Relaxed structures from a DFT study of interstitial S inside the layer in free-standing monolayer GaS

They can include metastable forms and reference structures, such as a clean host or a free molecule. Learned potentials proposed many of the starting structures, and made any amorphous part.

A slab (Ga72S73), relaxed in HSE06:
145
Lattice="21.5908 0 0 -10.7954 18.6982 0 0 0 21" pbc="T T F"
S -8.834 17.589 7.82
S 8.834 17.589 7.819
S 0.001 2.192 7.988
S 3.595 2.063 8.249
S 7.2 2.079 8.195
S 10.795 2.078 8.207
S 14.391 2.079 8.193
S 17.996 2.064 8.247
S -1.802 5.182 8.226
S 1.803 5.182 8.227
S 5.402 5.192 8.199
S 8.998 5.198 8.205
S 12.593 5.198 8.204
S 16.19 5.192 8.196
S -3.598 8.306 8.201
S 0 8.305 8.196
S 3.598 8.305 8.202
S 7.2 8.316 8.207
S 10.796 8.32 8.206
S 14.391 8.317 8.207
S -5.397 11.426 8.207
S -1.798 11.42 8.205
S 1.798 11.42 8.205
S 5.397 11.426 8.207
S 9 11.443 8.197
S 12.592 11.443 8.197
S -7.183 14.538 8.197
S -3.588 14.538 8.196
S 0 14.54 8.205
S 3.588 14.538 8.194
S 7.184 14.538 8.195
S -5.398 17.661 8.246
S -1.799 17.658 8.201
S 1.799 17.658 8.2
S 5.399 17.66 8.244
S 10.796 14.604 8.304
Ga 10.796 18.657 8.417
Ga -7.28 18.644 9.248
Ga 7.28 18.644 9.245
Ga 7.207 0.007 9.274
Ga 14.384 0.007 9.272
Ga -1.772 3.087 9.261
Ga 1.773 3.087 9.262
Ga 5.416 3.12 9.273
Ga 8.996 3.119 9.268
Ga 12.596 3.119 9.267
Ga 16.175 3.12 9.271
Ga 0 6.238 9.271
Ga 3.611 6.233 9.271
Ga 7.2 6.237 9.269
Ga 10.796 6.242 9.269
Ga 14.392 6.237 9.268
Ga 17.981 6.233 9.269
Ga -1.798 9.344 9.268
Ga 1.798 9.344 9.268
Ga -5.396 9.351 9.269
Ga 5.396 9.351 9.269
Ga 8.999 9.367 9.268
Ga 12.593 9.367 9.268
Ga -7.198 12.475 9.27
Ga -3.596 12.465 9.269
Ga 0 12.462 9.269
Ga 3.596 12.465 9.268
Ga 7.199 12.475 9.269
Ga 10.796 12.475 9.275
Ga -5.39 15.56 9.271
Ga -1.799 15.579 9.269
Ga 1.799 15.58 9.268
Ga 5.39 15.56 9.269
Ga -8.955 15.692 9.257
Ga 8.955 15.693 9.256
Ga 0 18.694 9.268
S 10.796 17.968 10.5
Ga 7.207 0.007 11.727
Ga 14.384 0.006 11.725
Ga -1.772 3.086 11.736
Ga 1.773 3.086 11.737
Ga 5.416 3.12 11.728
Ga 8.996 3.119 11.731
Ga 12.596 3.119 11.73
Ga 16.176 3.12 11.726
Ga 0 6.238 11.726
Ga 3.611 6.233 11.728
Ga 7.2 6.237 11.731
Ga 10.796 6.242 11.73
Ga 14.392 6.237 11.73
Ga 17.981 6.233 11.727
Ga -1.798 9.344 11.73
Ga 1.799 9.344 11.731
Ga -5.396 9.351 11.73
Ga 5.396 9.351 11.73
Ga 8.999 9.368 11.732
Ga 12.593 9.367 11.731
Ga -7.198 12.475 11.731
Ga -3.596 12.465 11.731
Ga 0 12.462 11.73
Ga 3.596 12.465 11.731
Ga 7.199 12.475 11.73
Ga 10.796 12.475 11.725
Ga -5.39 15.56 11.73
Ga -1.799 15.579 11.731
Ga 1.799 15.579 11.73
Ga 5.39 15.56 11.728
Ga -8.956 15.693 11.743
Ga 8.956 15.693 11.742
Ga 0 18.694 11.731
Ga -7.28 18.643 11.754
Ga 7.28 18.644 11.751
Ga 10.795 18.658 12.582
S 17.996 2.063 12.749
S 10.795 14.604 12.695
S 3.595 2.064 12.752
S 7.2 2.079 12.806
S 10.796 2.078 12.792
S 14.392 2.079 12.804
S -1.803 5.182 12.77
S 1.803 5.182 12.771
S 5.402 5.192 12.802
S 8.998 5.198 12.795
S 12.593 5.198 12.794
S 16.19 5.192 12.8
S -3.598 8.305 12.797
S 0 8.305 12.802
S 3.598 8.306 12.798
S 7.2 8.316 12.793
S 10.796 8.32 12.794
S 14.391 8.316 12.792
S -5.397 11.426 12.793
S -1.798 11.42 12.795
S 1.798 11.42 12.794
S 5.397 11.426 12.792
S 8.999 11.443 12.803
S 12.592 11.443 12.804
S -7.184 14.538 12.804
S -3.588 14.538 12.805
S 0 14.54 12.794
S 3.588 14.538 12.804
S 7.184 14.538 12.802
S -5.398 17.661 12.755
S -1.799 17.658 12.799
S 1.799 17.658 12.798
S 5.399 17.66 12.752
S 0 2.193 13.01
S -8.835 17.589 13.181
S 8.834 17.59 13.179

A slab (Ga72S73, charge -1, net moment 1 μB), relaxed in r2SCAN+rVV10:
145
Lattice="21.4627 0 0 -10.7314 18.5873 0 0 0 21" pbc="T T F"
S -8.791 17.46 7.679
S 8.797 17.51 7.727
S -0.01 2.163 7.859
S 14.296 2.071 8.036
S 5.36 5.148 8.048
S 8.933 5.159 8.05
S 12.509 5.165 8.042
S 16.089 5.162 8.036
S -3.567 8.249 8.032
S 0.006 8.249 8.04
S 3.577 8.249 8.044
S 7.151 8.256 8.046
S 10.726 8.265 8.032
S 14.307 8.264 8.031
S -5.345 11.343 8.036
S -1.774 11.347 8.042
S 1.794 11.351 8.046
S 5.362 11.356 8.034
S 8.937 11.359 8.01
S 12.526 11.374 8.014
S -7.077 14.422 7.951
S -3.555 14.449 8.05
S 3.569 14.456 8.034
S 7.138 14.461 8.038
S 10.666 14.473 7.972
S 1.781 17.554 8.047
S 3.55 2.044 8.099
S 7.139 2.053 8.054
S 10.718 2.063 8.055
S 17.88 2.06 8.093
S -1.79 5.146 8.077
S 1.788 5.138 8.085
S 0.007 14.454 8.051
S -5.38 17.544 8.11
S -1.799 17.551 8.061
S 5.365 17.567 8.093
Ga 10.753 18.528 8.357
Ga -8.91 15.467 9.036
Ga 14.291 0.011 9.125
Ga 1.752 3.046 9.148
Ga -1.76 3.061 9.128
Ga 5.35 3.08 9.139
Ga 8.92 3.091 9.127
Ga 12.507 3.1 9.119
Ga 16.073 3.106 9.124
Ga 0.005 6.193 9.131
Ga 3.583 6.185 9.129
Ga 7.141 6.191 9.122
Ga 10.72 6.205 9.113
Ga 14.3 6.204 9.109
Ga 17.876 6.194 9.117
Ga -5.358 9.289 9.106
Ga -1.782 9.284 9.114
Ga 1.792 9.284 9.118
Ga 5.363 9.295 9.114
Ga 8.941 9.312 9.105
Ga 12.516 9.318 9.095
Ga -7.141 12.414 9.092
Ga -3.566 12.387 9.116
Ga 0.006 12.387 9.12
Ga 3.582 12.393 9.114
Ga 7.161 12.397 9.099
Ga 10.726 12.43 9.069
Ga -5.374 15.46 9.139
Ga -1.786 15.482 9.131
Ga 1.792 15.486 9.122
Ga 5.359 15.474 9.121
Ga 8.94 15.572 9.076
Ga -0.012 18.58 9.127
Ga 7.226 18.552 9.117
Ga -7.269 18.505 9.162
Ga -3.596 18.578 9.15
S 11.022 17.972 10.459
Ga 10.72 6.212 11.549
Ga 14.297 6.211 11.547
Ga 17.871 6.206 11.548
Ga -5.359 9.298 11.54
Ga 8.956 9.337 11.543
Ga 12.515 9.33 11.531
Ga -7.145 12.431 11.532
Ga 7.18 12.416 11.532
Ga 10.767 12.496 11.498
Ga 9.008 15.631 11.541
Ga -8.709 15.768 11.49
Ga 14.288 0.011 11.552
Ga 1.759 3.032 11.602
Ga -1.762 3.079 11.58
Ga 5.331 3.066 11.569
Ga 8.917 3.093 11.565
Ga 12.506 3.104 11.557
Ga 16.07 3.11 11.554
Ga 0.008 6.195 11.561
Ga 3.587 6.19 11.562
Ga 7.145 6.198 11.56
Ga -1.78 9.285 11.553
Ga 1.797 9.288 11.557
Ga 5.372 9.305 11.551
Ga -3.564 12.385 11.553
Ga 0.011 12.387 11.557
Ga 3.593 12.396 11.553
Ga -5.366 15.455 11.581
Ga -1.78 15.481 11.567
Ga 1.803 15.486 11.56
Ga 5.383 15.477 11.551
Ga -7.349 18.326 11.63
Ga -3.606 18.576 11.581
Ga -0.013 18.579 11.565
Ga 7.224 18.555 11.59
S 10.842 14.597 12.475
S 3.557 1.998 12.587
S 7.139 2.063 12.649
S 10.721 2.067 12.629
S 14.294 2.074 12.638
S 17.871 2.071 12.599
S -1.805 5.173 12.607
S 1.795 5.153 12.616
S 5.365 5.154 12.638
S 8.939 5.169 12.628
S 12.509 5.175 12.621
S 16.083 5.174 12.628
S -3.576 8.261 12.626
S 0.008 8.259 12.636
S 3.588 8.263 12.63
S 7.168 8.28 12.616
S 10.734 8.281 12.613
S 14.3 8.278 12.608
S -5.358 11.349 12.606
S -1.773 11.344 12.627
S 1.805 11.355 12.625
S 5.388 11.372 12.616
S 8.983 11.413 12.596
S 12.515 11.395 12.586
S -3.538 14.43 12.642
S 0.021 14.45 12.633
S 3.591 14.455 12.636
S 7.196 14.475 12.585
S -5.362 17.521 12.641
S -1.79 17.548 12.642
S 1.785 17.554 12.636
S 5.354 17.565 12.587
Ga 10.728 18.582 12.561
S -7.109 14.417 12.674
S -0.039 2.246 12.903
S 8.746 17.49 12.998
S -8.86 17.595 13.321

A slab (Ga72S73, charge -1, net moment 1 μB), relaxed in r2SCAN+rVV10:
145
Lattice="21.4627 0 0 -10.7314 18.5873 0 0 0 21" pbc="T T F"
S -8.83 17.49 7.825
S -0.017 2.177 7.894
S 8.842 17.515 7.898
S 7.137 2.064 8.074
S 10.724 2.068 8.074
S 14.307 2.073 8.07
S 17.893 2.062 8.145
S 1.787 5.144 8.128
S 5.357 5.147 8.078
S -1.795 5.151 8.132
S 8.936 5.164 8.074
S 12.512 5.169 8.07
S 16.09 5.161 8.07
S -3.575 8.261 8.063
S 0.002 8.254 8.076
S 3.577 8.256 8.073
S 7.154 8.262 8.081
S 10.728 8.268 8.074
S 14.303 8.267 8.073
S -5.361 11.36 8.066
S -1.782 11.353 8.074
S 1.796 11.356 8.077
S 5.371 11.364 8.073
S 8.953 11.375 8.079
S 12.513 11.374 8.074
S -7.147 14.458 8.117
S -3.566 14.451 8.074
S 0.009 14.455 8.074
S 3.586 14.459 8.076
S 7.172 14.47 8.128
S -5.36 17.548 8.112
S -1.785 17.551 8.066
S 1.791 17.554 8.063
S 5.374 17.568 8.131
S 3.539 2.029 8.188
S 10.744 14.506 8.187
Ga 0.007 0 8.599
Ga 8.926 3.094 9.147
Ga 12.515 3.101 9.144
Ga 10.723 6.201 9.145
Ga 14.304 6.199 9.144
Ga -5.361 9.298 9.14
Ga -1.786 9.287 9.148
Ga 5.362 9.297 9.147
Ga 12.516 9.31 9.147
Ga -3.573 12.39 9.148
Ga 0.005 12.389 9.147
Ga -1.784 15.488 9.147
Ga 1.797 15.492 9.147
Ga 0 18.582 9.14
Ga 7.159 -0.002 9.156
Ga 14.294 0.013 9.156
Ga -1.746 3.065 9.2
Ga 1.716 3.056 9.212
Ga 5.356 3.086 9.179
Ga 16.085 3.105 9.168
Ga 0.002 6.197 9.179
Ga 3.582 6.192 9.163
Ga 7.142 6.189 9.15
Ga 17.868 6.204 9.156
Ga 1.79 9.287 9.151
Ga 8.943 9.308 9.15
Ga -7.151 12.389 9.158
Ga 3.584 12.395 9.151
Ga 7.161 12.391 9.163
Ga 10.737 12.405 9.179
Ga -5.349 15.482 9.178
Ga 5.366 15.488 9.179
Ga -8.908 15.589 9.21
Ga 8.946 15.573 9.212
Ga -7.22 18.506 9.209
Ga 7.204 18.569 9.198
S -10.296 18.358 10.715
Ga 14.278 0.01 11.584
Ga 5.345 3.079 11.608
Ga 8.925 3.095 11.585
Ga 12.515 3.103 11.582
Ga 16.091 3.102 11.6
Ga 0.001 6.202 11.611
Ga 3.583 6.203 11.594
Ga 7.141 6.187 11.589
Ga 10.723 6.201 11.581
Ga 14.303 6.199 11.582
Ga 17.863 6.219 11.584
Ga -5.36 9.298 11.576
Ga -1.787 9.29 11.586
Ga 1.79 9.29 11.59
Ga 5.36 9.297 11.584
Ga 8.944 9.308 11.589
Ga 12.515 9.311 11.585
Ga -7.137 12.379 11.587
Ga -3.57 12.387 11.586
Ga 0.005 12.389 11.583
Ga 3.582 12.393 11.59
Ga 7.152 12.383 11.593
Ga 10.738 12.418 11.608
Ga -5.343 15.478 11.615
Ga -1.78 15.486 11.586
Ga 1.793 15.491 11.586
Ga 5.361 15.487 11.611
Ga -3.557 18.58 11.586
Ga 0 18.581 11.576
Ga -1.722 3.081 11.656
Ga 1.682 3.055 11.658
Ga -8.886 15.621 11.671
Ga 8.927 15.6 11.658
Ga -7.239 18.473 11.669
Ga 7.203 18.54 11.653
S 3.542 2.032 12.631
S 10.725 2.066 12.646
S -1.827 5.207 12.646
S 14.306 8.267 12.646
S 10.744 14.503 12.633
S 5.31 17.568 12.646
S 7.152 2.06 12.671
S 14.293 2.074 12.667
S 17.881 2.068 12.651
S 1.809 5.192 12.658
S 5.363 5.157 12.674
S 8.94 5.164 12.656
S 12.51 5.17 12.654
S 16.083 5.173 12.667
S -3.584 8.276 12.663
S 0.001 8.276 12.673
S 3.583 8.271 12.666
S 7.153 8.262 12.651
S 10.73 8.264 12.656
S -5.35 11.342 12.661
S -1.779 11.354 12.655
S 1.792 11.358 12.657
S 5.361 11.35 12.666
S 8.947 11.365 12.674
S 12.524 11.363 12.671
S -7.108 14.4 12.665
S -3.543 14.438 12.672
S 7.14 14.425 12.657
S 0.01 14.452 12.655
S 3.566 14.45 12.673
S -5.292 17.544 12.667
S -1.765 17.55 12.66
S 1.773 17.554 12.663
S -0.031 2.394 13.043
S 8.649 17.421 13.036
Ga -10.706 18.578 12.988
S -8.575 17.343 13.175

A slab (Ga72S73, charge -1, net moment 1 μB), relaxed in HSE06:
145
Lattice="21.5908 0 0 -10.7954 18.6982 0 0 0 21" pbc="T T F"
S -8.885 17.595 7.823
S -0.02 2.178 7.907
S 8.9 17.627 7.907
S -3.596 8.31 8.045
S -5.392 11.427 8.047
S -1.796 17.655 8.047
S 1.801 17.658 8.045
S 7.179 2.075 8.058
S 10.787 2.08 8.055
S 14.391 2.085 8.053
S 17.999 2.075 8.134
S -1.806 5.182 8.113
S 1.796 5.171 8.112
S 5.388 5.177 8.063
S 8.988 5.195 8.056
S 12.586 5.2 8.051
S 16.185 5.193 8.053
S 0.003 8.301 8.059
S 3.598 8.304 8.055
S 7.196 8.311 8.063
S 10.791 8.318 8.056
S 14.388 8.317 8.055
S -1.792 11.42 8.055
S 1.807 11.422 8.058
S 5.403 11.431 8.055
S 9.007 11.444 8.063
S 12.588 11.444 8.059
S -7.188 14.544 8.097
S -3.587 14.537 8.056
S 0.01 14.54 8.055
S 3.608 14.546 8.059
S 7.215 14.558 8.112
S -5.394 17.652 8.097
S 5.405 17.672 8.112
S 3.56 2.039 8.176
S 10.81 14.596 8.176
Ga -10.783 18.691 8.615
Ga 14.378 0.011 9.13
Ga 8.979 3.112 9.12
Ga 12.588 3.12 9.117
Ga 16.179 3.125 9.144
Ga 3.601 6.228 9.138
Ga 7.184 6.226 9.124
Ga 10.786 6.238 9.118
Ga 14.388 6.237 9.117
Ga 17.975 6.241 9.13
Ga -1.796 9.342 9.121
Ga 1.801 9.342 9.124
Ga -5.394 9.354 9.112
Ga 5.393 9.352 9.121
Ga 8.996 9.364 9.124
Ga 12.59 9.367 9.12
Ga -7.191 12.465 9.131
Ga -3.594 12.463 9.12
Ga 0.006 12.462 9.119
Ga 3.606 12.468 9.124
Ga 7.203 12.466 9.138
Ga -1.795 15.58 9.12
Ga 1.807 15.584 9.12
Ga -3.595 18.693 9.131
Ga -0.002 18.693 9.112
Ga -1.765 3.091 9.184
Ga 1.732 3.075 9.196
Ga 5.387 3.104 9.156
Ga 0.002 6.233 9.156
Ga 10.801 12.482 9.156
Ga -5.381 15.573 9.154
Ga 5.399 15.581 9.156
Ga -8.956 15.68 9.195
Ga 8.999 15.661 9.195
Ga -7.261 18.615 9.195
Ga 7.236 18.682 9.183
S -10.316 18.421 10.725
Ga 14.36 0.008 11.583
Ga 5.378 3.097 11.609
Ga 8.978 3.113 11.582
Ga 12.587 3.121 11.579
Ga 16.183 3.123 11.6
Ga 0.001 6.24 11.613
Ga 3.603 6.241 11.593
Ga 7.184 6.225 11.586
Ga 10.786 6.238 11.578
Ga 14.386 6.237 11.579
Ga 17.969 6.259 11.583
Ga -1.797 9.346 11.583
Ga 1.801 9.346 11.587
Ga -5.392 9.353 11.573
Ga 5.392 9.352 11.581
Ga 8.997 9.364 11.586
Ga 12.589 9.366 11.582
Ga -7.176 12.452 11.585
Ga -3.59 12.46 11.583
Ga 0.006 12.462 11.579
Ga 3.602 12.466 11.587
Ga 7.193 12.457 11.593
Ga 10.803 12.493 11.609
Ga -5.374 15.569 11.616
Ga -1.789 15.578 11.583
Ga 1.803 15.582 11.583
Ga 5.392 15.579 11.613
Ga -3.576 18.687 11.585
Ga -0.001 18.692 11.573
Ga -1.743 3.11 11.662
Ga 1.698 3.078 11.665
Ga -8.933 15.71 11.679
Ga 8.979 15.689 11.665
Ga -7.276 18.58 11.678
Ga 7.23 18.653 11.661
S 3.567 2.044 12.629
S 10.788 2.078 12.635
S 17.981 2.084 12.648
S -1.841 5.246 12.644
S 8.993 5.195 12.645
S 12.583 5.201 12.642
S 7.196 8.311 12.641
S 10.793 8.313 12.645
S 14.391 8.317 12.635
S -1.788 11.422 12.644
S 1.802 11.425 12.646
S 0.01 14.537 12.644
S 10.809 14.587 12.629
S 5.332 17.67 12.644
S 7.197 2.071 12.66
S 14.375 2.086 12.656
S 1.82 5.228 12.653
S 5.395 5.189 12.664
S 16.177 5.207 12.656
S -3.606 8.327 12.653
S 0.001 8.327 12.662
S 3.604 8.321 12.656
S -5.379 11.407 12.651
S 5.391 11.417 12.656
S 9 11.432 12.664
S 12.6 11.43 12.66
S -7.142 14.479 12.662
S -3.561 14.522 12.661
S 3.585 14.535 12.662
S 7.178 14.509 12.653
S -5.315 17.645 12.662
S -1.773 17.653 12.65
S 1.781 17.658 12.653
S -0.035 2.414 13.026
S 8.688 17.522 13.025
Ga -10.765 18.681 12.999
S -8.604 17.433 13.177

A slab (Ga72S73, charge -1, net moment 1 μB), relaxed in HSE06:
145
Lattice="21.5908 0 0 -10.7954 18.6982 0 0 0 21" pbc="T T F"
S -8.841 17.564 7.67
S 8.851 17.618 7.716
S -0.006 2.157 7.886
S -7.106 14.497 7.908
S 10.712 14.549 7.912
S 10.778 2.074 8.046
S 14.379 2.081 8.026
S 5.389 5.176 8.042
S 8.983 5.187 8.04
S 12.582 5.193 8.028
S 16.186 5.19 8.022
S -3.586 8.295 8.015
S 0.007 8.296 8.029
S 3.596 8.296 8.034
S 7.19 8.303 8.03
S 10.788 8.311 8.013
S 14.393 8.309 8.011
S -5.373 11.405 8.014
S -1.784 11.414 8.027
S 1.803 11.419 8.033
S 5.39 11.422 8.018
S 8.986 11.423 7.99
S 12.6 11.439 7.991
S -3.577 14.537 8.039
S 0.005 14.541 8.039
S 3.587 14.543 8.023
S 7.172 14.546 8.014
S 1.787 17.659 8.038
S 3.573 2.038 8.121
S 7.178 2.063 8.053
S 17.986 2.07 8.078
S -1.798 5.174 8.059
S 1.799 5.165 8.076
S -5.425 17.652 8.121
S -1.816 17.657 8.055
S 5.394 17.672 8.075
Ga 10.822 18.617 8.361
Ga 10.788 12.512 9.028
Ga 12.622 15.522 8.987
Ga 8.994 15.653 9.038
Ga 14.375 0.008 9.105
Ga -1.781 3.084 9.111
Ga 1.77 3.069 9.143
Ga 5.384 3.1 9.133
Ga 8.971 3.108 9.112
Ga 12.579 3.118 9.099
Ga 16.168 3.122 9.102
Ga 0.004 6.228 9.111
Ga 3.603 6.222 9.113
Ga 7.183 6.229 9.103
Ga 10.783 6.242 9.09
Ga 14.384 6.239 9.084
Ga 17.984 6.229 9.092
Ga -5.389 9.341 9.077
Ga -1.793 9.339 9.091
Ga 1.802 9.341 9.098
Ga 5.395 9.35 9.092
Ga 8.993 9.366 9.078
Ga 12.59 9.372 9.064
Ga -7.181 12.488 9.057
Ga -3.589 12.459 9.091
Ga 0.004 12.461 9.099
Ga 3.602 12.466 9.092
Ga 7.201 12.471 9.071
Ga -5.416 15.544 9.118
Ga -1.799 15.574 9.113
Ga 1.8 15.578 9.104
Ga 5.391 15.567 9.098
Ga -3.621 18.687 9.142
Ga -0.017 18.691 9.112
Ga 7.262 18.66 9.096
Ga -7.331 18.594 9.174
S 11.084 17.988 10.451
Ga 14.381 6.248 11.546
Ga 17.977 6.242 11.548
Ga -5.391 9.349 11.536
Ga 9.01 9.397 11.54
Ga 12.588 9.385 11.524
Ga -7.184 12.501 11.523
Ga 7.224 12.496 11.529
Ga 10.833 12.58 11.484
Ga 9.072 15.727 11.527
Ga -8.76 15.836 11.468
Ga 14.375 0.009 11.557
Ga -1.788 3.107 11.582
Ga 1.777 3.073 11.617
Ga 5.372 3.102 11.587
Ga 8.971 3.113 11.574
Ga 12.579 3.122 11.561
Ga 16.164 3.128 11.557
Ga 0.005 6.237 11.566
Ga 3.608 6.235 11.572
Ga 7.19 6.244 11.565
Ga 10.784 6.251 11.55
Ga -1.793 9.343 11.554
Ga 1.807 9.348 11.56
Ga 5.406 9.366 11.553
Ga -3.588 12.457 11.553
Ga 0.009 12.462 11.56
Ga 3.614 12.472 11.555
Ga -5.415 15.542 11.584
Ga -1.794 15.572 11.573
Ga 1.811 15.578 11.565
Ga 5.419 15.571 11.552
Ga -3.63 18.686 11.596
Ga -0.016 18.69 11.573
Ga 7.263 18.666 11.595
Ga -7.396 18.488 11.672
S 10.91 14.685 12.464
Ga -10.789 18.689 12.533
S 3.586 2.048 12.61
S 10.785 2.08 12.629
S 14.377 2.086 12.633
S 17.973 2.083 12.597
S -1.818 5.207 12.607
S 1.802 5.2 12.623
S 5.401 5.201 12.641
S 8.994 5.204 12.623
S 12.584 5.207 12.614
S 16.178 5.206 12.62
S -3.599 8.309 12.617
S 0.005 8.313 12.629
S 3.609 8.321 12.626
S 7.213 8.337 12.609
S 10.799 8.334 12.602
S 14.383 8.328 12.596
S -5.389 11.408 12.594
S -1.785 11.413 12.62
S 1.814 11.426 12.62
S 5.422 11.444 12.608
S 9.039 11.486 12.577
S 12.588 11.463 12.563
S -3.567 14.517 12.632
S 0.018 14.536 12.631
S 3.613 14.543 12.629
S 7.243 14.566 12.573
S -5.406 17.623 12.636
S -1.803 17.651 12.644
S 1.795 17.658 12.632
S 5.386 17.669 12.586
S 7.184 2.077 12.654
S -7.147 14.481 12.676
S -0.044 2.251 12.87
S 8.809 17.599 12.982
S -8.9 17.752 13.33

A slab (Ga72S73, charge -2), relaxed in r2SCAN+rVV10:
145
Lattice="21.4627 0 0 -10.7314 18.5873 0 0 0 21" pbc="T T F"
S 8.698 17.413 7.785
S 0.041 2.166 8.024
S -8.837 17.54 8.027
S 7.168 2.068 8.207
S 10.744 2.07 8.177
S 14.324 2.06 8.17
S -1.772 5.136 8.245
S 1.8 5.15 8.194
S 16.118 5.145 8.188
S 5.377 5.174 8.204
S 8.957 5.171 8.186
S 12.537 5.168 8.18
S -3.577 8.249 8.193
S -0.008 8.24 8.205
S 3.57 8.245 8.192
S 7.165 8.271 8.177
S 10.744 8.274 8.181
S 14.315 8.266 8.194
S 1.765 11.34 8.182
S 5.339 11.338 8.16
S -5.377 11.366 8.195
S -1.807 11.35 8.189
S 8.946 11.376 8.172
S 12.515 11.387 8.19
S -0.03 14.447 8.182
S 3.534 14.432 8.174
S 7.096 14.419 8.179
S -7.17 14.486 8.25
S -3.602 14.463 8.209
S 1.755 17.542 8.16
S 5.302 17.522 8.177
S -5.379 17.575 8.202
S -1.809 17.557 8.195
S 17.92 2.006 8.274
S 3.598 2.077 8.31
S 10.698 14.516 8.277
Ga 10.6 18.512 8.555
Ga 12.545 3.092 9.248
Ga 5.358 9.288 9.247
Ga 8.951 9.319 9.249
Ga 3.559 12.375 9.249
Ga 7.128 12.378 9.247
Ga 1.764 15.482 9.248
Ga -0.012 18.584 9.247
Ga 3.551 18.571 9.245
Ga -1.716 3.028 9.308
Ga 5.404 3.12 9.31
Ga 8.96 3.1 9.261
Ga 16.12 3.07 9.274
Ga -3.561 6.177 9.279
Ga 0.039 6.162 9.293
Ga 3.557 6.174 9.277
Ga 7.165 6.21 9.26
Ga 10.748 6.206 9.252
Ga 14.334 6.188 9.257
Ga -5.357 9.3 9.265
Ga -1.791 9.282 9.267
Ga 1.78 9.277 9.263
Ga 12.526 9.32 9.259
Ga -7.163 12.415 9.282
Ga -3.59 12.398 9.268
Ga -0.017 12.383 9.256
Ga 10.719 12.426 9.277
Ga -5.377 15.546 9.298
Ga -1.809 15.492 9.265
Ga 5.327 15.467 9.266
Ga -8.969 15.588 9.312
Ga 8.848 15.572 9.302
Ga 7.176 18.462 9.299
Ga -3.612 18.579 9.281
Ga 3.489 0.032 9.408
Ga 1.773 3.025 9.392
S 10.023 18.181 10.637
Ga 1.09 0.625 11.389
Ga 5.437 3.138 11.737
Ga 8.98 3.106 11.696
Ga 12.558 3.094 11.685
Ga 16.144 3.061 11.702
Ga -3.552 6.176 11.712
Ga 0.035 6.187 11.738
Ga 3.589 6.224 11.719
Ga 7.18 6.224 11.695
Ga 10.756 6.21 11.687
Ga 14.34 6.188 11.695
Ga -5.355 9.3 11.702
Ga -1.791 9.289 11.702
Ga 1.785 9.289 11.701
Ga 5.368 9.302 11.68
Ga 8.958 9.329 11.686
Ga 12.528 9.325 11.697
Ga -7.159 12.423 11.714
Ga -3.582 12.391 11.703
Ga -0.012 12.384 11.693
Ga 3.562 12.378 11.687
Ga 7.12 12.377 11.676
Ga 10.723 12.451 11.705
Ga -5.354 15.523 11.743
Ga -1.794 15.488 11.703
Ga 1.77 15.483 11.687
Ga 5.335 15.473 11.711
Ga -3.546 18.582 11.723
Ga 0.009 18.585 11.679
Ga 3.548 18.565 11.675
Ga -1.648 3.002 11.751
Ga 1.826 3.203 11.816
Ga 8.837 15.637 11.793
Ga -8.953 15.66 11.755
Ga 7.23 18.422 11.79
Ga -7.033 18.56 11.827
S 17.929 2.013 12.716
S 10.708 14.522 12.718
S 3.682 2.126 12.806
S 7.222 2.077 12.793
S 10.767 2.068 12.758
S 14.324 2.051 12.759
S -1.773 5.148 12.764
S 16.113 5.145 12.776
S 5.409 5.217 12.791
S 8.973 5.181 12.763
S 12.539 5.166 12.758
S -3.577 8.257 12.778
S -0.007 8.278 12.782
S 3.596 8.295 12.773
S 7.174 8.291 12.758
S 10.743 8.276 12.759
S 14.313 8.264 12.761
S 5.341 11.337 12.764
S -5.369 11.361 12.78
S -1.796 11.354 12.774
S 1.772 11.353 12.766
S 8.938 11.379 12.762
S 12.512 11.381 12.779
S -3.564 14.441 12.785
S -0.012 14.444 12.768
S 3.528 14.428 12.764
S 7.07 14.368 12.77
S -7.159 14.477 12.769
S 1.759 17.544 12.763
S 5.248 17.527 12.77
S -1.747 17.553 12.775
S 1.843 5.304 12.898
S -5.208 17.527 12.911
S 0.102 2.203 12.983
S -8.771 17.577 12.986
S 8.583 17.348 13.215
